Relaxed crystal structures

MgGaS2Cl (P-3m1), relaxed in r2SCAN+rVV10:
{"group": "P-3m1", "cell": {"a": 3.679, "c": 18.02}, "sites": [["Cl", "2d", "1/3", "2/3", 0.085], ["Mg", "2c", 0, 0, 0.1605], ["S", "2d", "1/3", "2/3", 0.7642], ["Ga", "2d", "1/3", "2/3", 0.6435], ["S", "2d", "1/3", "2/3", 0.4116]]}

MgGaS2Cl (P-3m1), relaxed in r2SCAN:
{"group": "P-3m1", "cell": {"a": 3.695, "c": 18.565}, "sites": [["Cl", "2d", "1/3", "2/3", 0.09], ["Mg", "2c", 0, 0, 0.1634], ["S", "2d", "1/3", "2/3", 0.7636], ["Ga", "2d", "1/3", "2/3", 0.6462], ["S", "2d", "1/3", "2/3", 0.4071]]}

ZnGaS2Cl (P-3m1), relaxed in r2SCAN+rVV10:
{"group": "P-3m1", "cell": {"a": 3.715, "c": 18.56}, "sites": [["Cl", "2d", "1/3", "2/3", 0.0768], ["Zn", "2d", "1/3", "2/3", 0.1888], ["S", "2c", 0, 0, 0.2447], ["Ga", "2c", 0, 0, 0.3633], ["S", "2d", "1/3", "2/3", 0.5841]]}

GaS (P-62c), relaxed in r2SCAN+rVV10:
{"group": "P-62c", "cell": {"a": 9.462, "c": 16.096}, "sites": [["Ga", "4f", "1/3", "2/3", 0.1742], ["Ga", "12i", 0.1906, 0.2397, 0.1744], ["Ga", "12i", 0.4779, 0.0957, 0.1742], ["S", "4f", "1/3", "2/3", 0.6064], ["S", "12i", 0.8102, 0.7609, 0.1087], ["S", "12i", 0.5232, 0.9039, 0.1068]]}

MgGaS2Cl (P321), relaxed in r2SCAN+rVV10:
{"group": "P321", "cell": {"a": 9.725, "c": 18.62}, "sites": [["Cl", "2d", "1/3", "2/3", 0.089], ["Cl", "6g", 0.1894, 0.2389, 0.0903], ["Cl", "6g", 0.4765, 0.0961, 0.0891], ["Mg", "2c", 0, 0, 0.1635], ["Mg", "6g", 0.1426, 0.429, 0.1628], ["Mg", "6g", 0.4289, 0.2863, 0.1627], ["S", "2d", "1/3", "2/3", 0.7642], ["S", "6g", 0.8094, 0.761, 0.2356], ["S", "6g", 0.5235, 0.9045, 0.2359], ["Ga", "2d", "1/3", "2/3", 0.6474], ["Ga", "6g", 0.8097, 0.7612, 0.3524], ["Ga", "6g", 0.523, 0.9045, 0.3527], ["S", "2d", "1/3", "2/3", 0.4069], ["S", "6g", 0.1897, 0.2387, 0.4055], ["S", "6g", 0.4764, 0.0959, 0.4065]]}

GaAlS3 (P321), relaxed in r2SCAN+rVV10:
{"group": "P321", "cell": {"a": 9.434, "c": 18.647}, "sites": [["S", "2d", "1/3", "2/3", 0.0929], ["S", "6g", 0.1898, 0.2386, 0.0939], ["S", "6g", 0.4765, 0.0957, 0.093], ["Al", "2c", 0, 0, 0.153], ["Al", "6g", 0.1424, 0.4293, 0.1524], ["Al", "6g", 0.4287, 0.2858, 0.1523], ["S", "2d", "1/3", "2/3", 0.7673], ["S", "6g", 0.8095, 0.7612, 0.2326], ["S", "6g", 0.5232, 0.9046, 0.2328], ["Ga", "2d", "1/3", "2/3", 0.6498], ["Ga", "6g", 0.8098, 0.7611, 0.35], ["Ga", "6g", 0.5227, 0.9045, 0.3503], ["S", "2d", "1/3", "2/3", 0.4073], ["S", "6g", 0.1898, 0.2388, 0.4059], ["S", "6g", 0.4764, 0.0959, 0.407]]}
